Relaxed point defects in LaZn3N3 (P63/mmc)

Each is one defect in a periodic cell, named by the atoms that it adds and removes. Nearby atoms may have rearranged, and its site needn't be the most stable one. Unless it was free, the lattice is the bulk crystal's, which may come from another functional.

One N vacancy (La18N53Zn54), relaxed in r2SCAN:
125
Lattice="-10.4816 0 0 5.2408 -9.0773 0 0 0 17.6248" pbc="T T T"
La -5.241 -9.071 0.014
La -1.751 -9.075 0.011
La 1.751 -9.075 0.011
La -6.982 -6.055 0.014
La -3.5 -6.055 0.014
La -5.241 -3.031 0.011
N -3.514 -8.057 1.63
N 0 -8.066 1.557
N 3.514 -8.057 1.63
N -5.241 -5.066 1.63
N -1.747 -5.043 1.552
N 1.747 -5.043 1.552
N -6.99 -2.018 1.557
N -3.492 -2.018 1.557
N 0 -2.017 1.552
Zn -1.736 -7.045 2.406
Zn 1.736 -7.045 2.406
Zn -7.006 -4.033 2.406
Zn -3.475 -4.033 2.406
Zn 0 -4.034 2.403
Zn -8.742 -1.025 2.406
Zn -5.241 -1.009 2.407
Zn -1.739 -1.025 2.406
Zn -5.241 -7.06 2.517
Zn -3.436 -8.102 4.406
Zn 0 -8.075 4.406
Zn 3.436 -8.102 4.406
N -1.748 -7.05 4.406
N 1.748 -7.05 4.406
Zn -5.241 -4.976 4.406
Zn -1.738 -5.038 4.406
Zn 1.738 -5.038 4.406
N -6.996 -4.04 4.406
N -3.486 -4.04 4.406
N 0 -4.034 4.406
Zn -6.983 -2.014 4.406
Zn -3.499 -2.014 4.406
Zn 0 -2.027 4.406
N -8.743 -1.013 4.406
N -5.241 -1.009 4.406
N -1.738 -1.013 4.406
Zn -5.241 -7.06 6.296
Zn -1.736 -7.045 6.406
Zn 1.736 -7.045 6.406
Zn -7.006 -4.033 6.406
Zn -3.475 -4.033 6.406
Zn 0 -4.034 6.41
Zn -8.742 -1.025 6.406
Zn -5.241 -1.009 6.406
Zn -1.739 -1.025 6.406
N -3.514 -8.057 7.182
N 3.514 -8.057 7.182
N -5.241 -5.066 7.182
N 0 -8.066 7.256
N -1.747 -5.043 7.26
N 1.747 -5.043 7.26
N -6.99 -2.018 7.256
N -3.492 -2.018 7.256
N 0 -2.017 7.26
La -5.241 -9.071 8.799
La -1.751 -9.075 8.802
La 1.751 -9.075 8.802
La -6.982 -6.055 8.799
La -3.5 -6.055 8.799
La 0 -6.049 8.824
La -5.241 -3.031 8.802
La -1.745 -3.027 8.824
La 1.745 -3.027 8.824
N -5.241 -7.06 10.347
N -1.752 -7.062 10.346
N 1.752 -7.062 10.346
N -6.984 -4.038 10.346
N -3.498 -4.038 10.346
N -8.736 -1.004 10.346
N -5.241 -1.009 10.329
N -1.746 -1.004 10.346
N 0 -4.034 10.36
Zn -3.496 -8.067 11.219
Zn 0 -8.071 11.22
Zn 3.496 -8.067 11.219
Zn -5.241 -5.046 11.219
Zn -1.754 -5.047 11.223
Zn 1.754 -5.047 11.223
Zn -6.986 -2.016 11.22
Zn -3.495 -2.016 11.22
Zn 0 -2.009 11.223
N -3.494 -8.069 13.219
N 0 -8.07 13.219
N 3.494 -8.069 13.219
Zn -5.241 -7.06 13.219
Zn -1.748 -7.061 13.219
Zn 1.748 -7.061 13.219
N -5.241 -5.043 13.219
N -1.748 -5.044 13.219
N 1.748 -5.044 13.219
Zn -6.986 -4.035 13.219
Zn -3.495 -4.035 13.219
Zn 0 -4.034 13.219
N -6.987 -2.017 13.219
N -3.495 -2.017 13.219
N 0 -2.016 13.219
Zn -8.734 -1.007 13.219
Zn -5.241 -1.009 13.219
Zn -1.747 -1.007 13.219
Zn -3.496 -8.067 15.218
Zn 0 -8.071 15.218
Zn 3.496 -8.067 15.218
Zn -5.241 -5.046 15.218
Zn -1.754 -5.047 15.214
Zn 1.754 -5.047 15.214
Zn -6.986 -2.016 15.218
Zn -3.495 -2.016 15.218
Zn 0 -2.009 15.214
N -5.241 -7.06 16.09
N -1.752 -7.062 16.091
N 1.752 -7.062 16.091
N -6.984 -4.038 16.091
N -3.498 -4.038 16.091
N 0 -4.034 16.077
N -8.736 -1.004 16.091
N -5.241 -1.009 16.108
N -1.746 -1.004 16.091
La 0 -6.049 17.614
La -1.745 -3.027 17.614
La 1.745 -3.027 17.614
